Relaxed structures from a DFT study of MoO2F2 adsorbed on Mo(110) precovered with 10.7 H per nm²

They can include metastable forms and reference structures, such as a clean host or a free molecule. Learned potentials proposed many of the starting structures, and made any amorphous part.

A slab (F2H12Mo65O2), relaxed in rev-vdW-DF2 with the first 32 atoms held:
81
Lattice="10.9074 0 0 -3.6358 10.2836 0 0 0 22.5" pbc="T T F"
Mo 0 0 6
Mo 2.727 0 6
Mo 5.454 0 6
Mo 8.181 0 6
Mo -0.909 2.571 6
Mo 1.818 2.571 6
Mo 4.545 2.571 6
Mo 7.272 2.571 6
Mo -1.818 5.142 6
Mo 0.909 5.142 6
Mo 3.636 5.142 6
Mo 6.363 5.142 6
Mo -2.727 7.713 6
Mo 0 7.713 6
Mo 2.727 7.713 6
Mo 5.454 7.713 6
Mo 0.909 1.285 8.226
Mo 3.636 1.285 8.226
Mo 6.363 1.285 8.226
Mo 9.089 1.285 8.226
Mo 0 3.856 8.226
Mo 2.727 3.856 8.226
Mo 5.454 3.856 8.226
Mo 8.181 3.856 8.226
Mo -0.909 6.427 8.226
Mo 1.818 6.427 8.226
Mo 4.545 6.427 8.226
Mo 7.272 6.427 8.226
Mo -1.818 8.998 8.226
Mo 0.909 8.998 8.226
Mo 3.636 8.998 8.226
Mo 6.363 8.998 8.226
Mo 0.012 -0.001 10.449
Mo -0.881 2.591 10.422
Mo -0.902 10.279 10.441
Mo 1.827 2.566 10.461
Mo 4.569 2.558 10.47
Mo 7.289 2.567 10.479
Mo -1.805 5.14 10.453
Mo 0.92 5.135 10.452
Mo 3.649 5.13 10.474
Mo 6.362 5.14 10.474
Mo -2.723 7.709 10.462
Mo 0.008 7.715 10.467
Mo 2.735 7.691 10.45
Mo 5.44 7.705 10.486
Mo 1.829 10.281 10.458
Mo 4.542 10.269 10.474
Mo 0.95 1.25 12.635
Mo 3.686 1.229 12.619
Mo 9.171 1.23 12.631
Mo 0.063 3.818 12.644
Mo 8.24 3.813 12.649
Mo 1.858 6.361 12.633
Mo 7.355 6.364 12.647
Mo 0.89 8.933 12.584
Mo 2.794 3.833 12.662
Mo 5.511 3.829 12.679
Mo -0.877 6.378 12.667
Mo 4.632 6.47 12.729
Mo 6.404 8.929 12.677
Mo -1.823 8.978 12.664
Mo 3.62 9.055 12.664
Mo 6.337 1.236 12.772
H 2.222 0.341 13.741
H 1.338 2.915 13.727
H 4.074 2.908 13.749
H 9.562 2.899 13.689
H 0.406 5.48 13.748
H 3.146 5.502 13.742
H 2.139 7.94 13.665
H -0.532 8.062 13.734
H 6.791 2.943 13.775
H 5.901 5.492 13.761
H 8.612 5.497 13.772
H 7.726 8.048 13.751
O 4.94 8.259 14.035
O 3.026 10.251 14.366
Mo 4.923 10.266 14.758
F 8.368 1.523 15.826
F 6.334 9.685 15.87

A slab (F2H12Mo65O2), relaxed in rev-vdW-DF2 with the first 32 atoms held:
81
Lattice="10.9074 0 0 -3.6358 10.2836 0 0 0 22.5" pbc="T T F"
Mo 0 0 6
Mo 2.727 0 6
Mo 5.454 0 6
Mo 8.181 0 6
Mo -0.909 2.571 6
Mo 1.818 2.571 6
Mo 4.545 2.571 6
Mo 7.272 2.571 6
Mo -1.818 5.142 6
Mo 0.909 5.142 6
Mo 3.636 5.142 6
Mo 6.363 5.142 6
Mo -2.727 7.713 6
Mo 0 7.713 6
Mo 2.727 7.713 6
Mo 5.454 7.713 6
Mo 0.909 1.285 8.226
Mo 3.636 1.285 8.226
Mo 6.363 1.285 8.226
Mo 9.089 1.285 8.226
Mo 0 3.856 8.226
Mo 2.727 3.856 8.226
Mo 5.454 3.856 8.226
Mo 8.181 3.856 8.226
Mo -0.909 6.427 8.226
Mo 1.818 6.427 8.226
Mo 4.545 6.427 8.226
Mo 7.272 6.427 8.226
Mo -1.818 8.998 8.226
Mo 0.909 8.998 8.226
Mo 3.636 8.998 8.226
Mo 6.363 8.998 8.226
Mo 1.803 2.553 10.444
Mo -2.716 7.727 10.449
Mo 5.483 7.736 10.439
Mo 0.011 0.009 10.472
Mo 4.563 2.552 10.458
Mo 7.277 2.558 10.459
Mo 9.988 2.577 10.472
Mo -1.813 5.126 10.47
Mo 0.9 5.125 10.479
Mo 3.645 5.138 10.452
Mo 6.374 5.143 10.466
Mo 0.013 7.716 10.463
Mo 2.741 7.709 10.47
Mo -0.891 10.276 10.462
Mo 1.822 10.275 10.468
Mo 4.559 10.28 10.455
Mo 2.75 3.821 12.513
Mo 6.444 1.202 12.635
Mo 0.93 1.264 12.587
Mo -0.937 6.434 12.617
Mo 3.679 1.308 12.718
Mo 9.156 1.28 12.661
Mo 5.481 3.768 12.668
Mo 8.182 3.857 12.69
Mo 4.551 6.316 12.699
Mo 1.82 6.421 12.703
Mo 7.274 6.371 12.653
Mo 3.696 8.948 12.657
Mo 6.403 8.925 12.655
Mo -1.765 8.962 12.659
Mo 0.966 8.973 12.679
Mo 0.078 4 12.807
H 7.715 0.337 13.739
H 10.434 0.35 13.716
H 2.212 0.397 13.725
H 6.825 2.838 13.711
H 9.559 2.906 13.715
H 4.981 8.008 13.729
H 7.685 8.038 13.742
H 4.974 0.356 13.76
H -0.48 8.061 13.75
H 2.238 8.098 13.782
O 3.993 3.083 14.012
O 1.703 4.758 14.046
H -0.679 5.189 14.009
H 7.811 5.171 13.995
Mo 3.655 5.016 14.698
F 5.141 4.774 15.833
F 3.011 6.364 15.849

A slab (F2H12Mo65O2), relaxed in rev-vdW-DF2 with the first 32 atoms held:
81
Lattice="10.9074 0 0 -3.6358 10.2836 0 0 0 22.5" pbc="T T F"
Mo 0 0 6
Mo 2.727 0 6
Mo 5.454 0 6
Mo 8.181 0 6
Mo -0.909 2.571 6
Mo 1.818 2.571 6
Mo 4.545 2.571 6
Mo 7.272 2.571 6
Mo -1.818 5.142 6
Mo 0.909 5.142 6
Mo 3.636 5.142 6
Mo 6.363 5.142 6
Mo -2.727 7.713 6
Mo 0 7.713 6
Mo 2.727 7.713 6
Mo 5.454 7.713 6
Mo 0.909 1.285 8.226
Mo 3.636 1.285 8.226
Mo 6.363 1.285 8.226
Mo 9.089 1.285 8.226
Mo 0 3.856 8.226
Mo 2.727 3.856 8.226
Mo 5.454 3.856 8.226
Mo 8.181 3.856 8.226
Mo -0.909 6.427 8.226
Mo 1.818 6.427 8.226
Mo 4.545 6.427 8.226
Mo 7.272 6.427 8.226
Mo -1.818 8.998 8.226
Mo 0.909 8.998 8.226
Mo 3.636 8.998 8.226
Mo 6.363 8.998 8.226
Mo 1.808 2.55 10.435
Mo 5.48 7.733 10.448
Mo 0.008 0 10.465
Mo 4.559 2.555 10.471
Mo 7.276 2.568 10.471
Mo 9.987 2.573 10.454
Mo -1.809 5.127 10.463
Mo 0.906 5.132 10.46
Mo 3.645 5.149 10.465
Mo 6.372 5.143 10.476
Mo -2.709 7.712 10.454
Mo 0.017 7.709 10.463
Mo 2.738 7.71 10.471
Mo -0.889 10.273 10.462
Mo 1.819 10.28 10.471
Mo 4.553 10.281 10.454
Mo 2.734 3.818 12.517
Mo 0.928 1.244 12.579
Mo 6.446 1.221 12.642
Mo -0.906 6.43 12.623
Mo 3.689 1.319 12.716
Mo 9.15 1.264 12.666
Mo 5.491 3.78 12.711
Mo 8.243 3.82 12.68
Mo 0.068 3.885 12.705
Mo 4.527 6.328 12.737
Mo 1.799 6.404 12.719
Mo 7.306 6.403 12.653
Mo 3.681 8.945 12.654
Mo 6.386 8.943 12.656
Mo -1.78 8.966 12.657
Mo 0.953 8.959 12.68
H 7.714 0.339 13.74
H 10.426 0.349 13.729
H 2.216 0.365 13.705
H 4.986 0.352 13.745
H 5.95 5.515 13.719
H 8.593 5.49 13.74
H 4.953 8.037 13.744
H 6.819 2.883 13.753
H 9.527 2.927 13.772
H -0.503 8.069 13.761
H 2.229 8.089 13.783
H 7.662 8.07 13.755
O 3.951 3.077 14.032
O 1.569 4.721 14.019
Mo 3.514 4.994 14.719
F 4.976 4.807 15.9
F 2.754 6.267 15.883

A slab (F2H12Mo65O2), relaxed in rev-vdW-DF2 with the first 32 atoms held:
81
Lattice="10.9074 0 0 -3.6358 10.2836 0 0 0 22.5" pbc="T T F"
Mo 0 0 6
Mo 2.727 0 6
Mo 5.454 0 6
Mo 8.181 0 6
Mo -0.909 2.571 6
Mo 1.818 2.571 6
Mo 4.545 2.571 6
Mo 7.272 2.571 6
Mo -1.818 5.142 6
Mo 0.909 5.142 6
Mo 3.636 5.142 6
Mo 6.363 5.142 6
Mo -2.727 7.713 6
Mo 0 7.713 6
Mo 2.727 7.713 6
Mo 5.454 7.713 6
Mo 0.909 1.285 8.226
Mo 3.636 1.285 8.226
Mo 6.363 1.285 8.226
Mo 9.089 1.285 8.226
Mo 0 3.856 8.226
Mo 2.727 3.856 8.226
Mo 5.454 3.856 8.226
Mo 8.181 3.856 8.226
Mo -0.909 6.427 8.226
Mo 1.818 6.427 8.226
Mo 4.545 6.427 8.226
Mo 7.272 6.427 8.226
Mo -1.818 8.998 8.226
Mo 0.909 8.998 8.226
Mo 3.636 8.998 8.226
Mo 6.363 8.998 8.226
Mo 1.837 2.587 10.425
Mo 0.924 5.143 10.446
Mo 2.732 7.712 10.447
Mo 5.454 7.685 10.446
Mo 1.827 10.279 10.448
Mo 2.725 0.01 10.453
Mo -0.875 2.555 10.483
Mo 4.558 2.567 10.451
Mo 7.293 2.558 10.462
Mo -1.809 5.135 10.472
Mo 3.645 5.135 10.452
Mo 6.374 5.124 10.462
Mo 0.007 7.717 10.463
Mo 8.164 7.701 10.482
Mo -3.63 10.277 10.506
Mo 4.558 10.278 10.464
Mo 6.412 1.24 12.646
Mo 3.668 1.281 12.624
Mo 0.071 3.833 12.633
Mo 2.787 3.87 12.589
Mo -0.809 6.368 12.638
Mo 4.606 6.389 12.642
Mo 3.622 8.911 12.62
Mo 9.093 1.221 12.73
Mo 1.091 1.343 12.692
Mo 5.538 3.838 12.655
Mo 8.245 3.832 12.662
Mo 1.867 6.395 12.656
Mo 7.356 6.437 12.72
Mo -1.805 8.948 12.701
Mo 0.9 8.98 12.656
Mo 6.351 8.982 12.679
H 4.935 0.376 13.726
H 4.06 2.947 13.691
H 9.519 2.914 13.739
H 3.157 5.495 13.729
H 2.185 8.065 13.741
H 7.479 0.256 13.776
H 6.805 2.922 13.752
H 0.462 5.49 13.758
H 5.863 5.498 13.759
H 8.639 5.476 13.751
H 4.833 7.971 13.75
H -0.49 8.072 13.759
O 7.649 8.095 14.065
O 9.72 0.029 14.327
Mo -2.954 10.097 14.69
F 0.724 1.845 14.841
F -1.703 9.882 16.073

A slab (F2H12Mo65O2), relaxed in rev-vdW-DF2 with the first 32 atoms held:
81
Lattice="10.9074 0 0 -3.6358 10.2836 0 0 0 22.5" pbc="T T F"
Mo 0 0 6
Mo 2.727 0 6
Mo 5.454 0 6
Mo 8.181 0 6
Mo -0.909 2.571 6
Mo 1.818 2.571 6
Mo 4.545 2.571 6
Mo 7.272 2.571 6
Mo -1.818 5.142 6
Mo 0.909 5.142 6
Mo 3.636 5.142 6
Mo 6.363 5.142 6
Mo -2.727 7.713 6
Mo 0 7.713 6
Mo 2.727 7.713 6
Mo 5.454 7.713 6
Mo 0.909 1.285 8.226
Mo 3.636 1.285 8.226
Mo 6.363 1.285 8.226
Mo 9.089 1.285 8.226
Mo 0 3.856 8.226
Mo 2.727 3.856 8.226
Mo 5.454 3.856 8.226
Mo 8.181 3.856 8.226
Mo -0.909 6.427 8.226
Mo 1.818 6.427 8.226
Mo 4.545 6.427 8.226
Mo 7.272 6.427 8.226
Mo -1.818 8.998 8.226
Mo 0.909 8.998 8.226
Mo 3.636 8.998 8.226
Mo 6.363 8.998 8.226
Mo -0.901 2.604 10.434
Mo 1.823 2.561 10.446
Mo 1.812 10.237 10.428
Mo -0.904 10.273 10.444
Mo 4.554 2.562 10.454
Mo 7.309 2.572 10.459
Mo 0.914 5.14 10.47
Mo 3.646 5.12 10.453
Mo 6.38 5.132 10.475
Mo -1.816 5.151 10.469
Mo -2.72 7.706 10.457
Mo -0.001 7.703 10.454
Mo 2.724 7.697 10.468
Mo 5.443 7.712 10.503
Mo 4.531 10.282 10.475
Mo 7.255 10.279 10.47
Mo 6.31 1.234 12.624
Mo 0.972 1.304 12.602
Mo 3.653 1.27 12.646
Mo 0.068 3.845 12.596
Mo -0.874 6.403 12.646
Mo 0.94 8.956 12.641
Mo 6.427 9.009 12.644
Mo 9.2 1.296 12.652
Mo 2.793 3.839 12.659
Mo 5.515 3.83 12.659
Mo 8.182 3.771 12.734
Mo 1.874 6.429 12.652
Mo 4.59 6.441 12.685
Mo 7.322 6.404 12.673
Mo -1.824 9 12.656
Mo 3.716 8.977 12.797
H 4.942 0.334 13.735
H 2.202 0.366 13.729
H 1.316 2.949 13.725
H 0.43 5.49 13.699
H 3.147 5.482 13.73
H -0.53 8.095 13.729
H 4.051 2.94 13.758
H 5.88 5.515 13.755
H 8.61 5.502 13.758
H 2.119 8.07 13.8
H 7.664 8.077 13.773
H 4.326 7.658 14.039
O 5.157 10.031 13.998
O 8.899 2.586 14.321
Mo 7.463 1.336 14.752
F 6.517 2.659 15.721
F 3.239 10.262 15.918
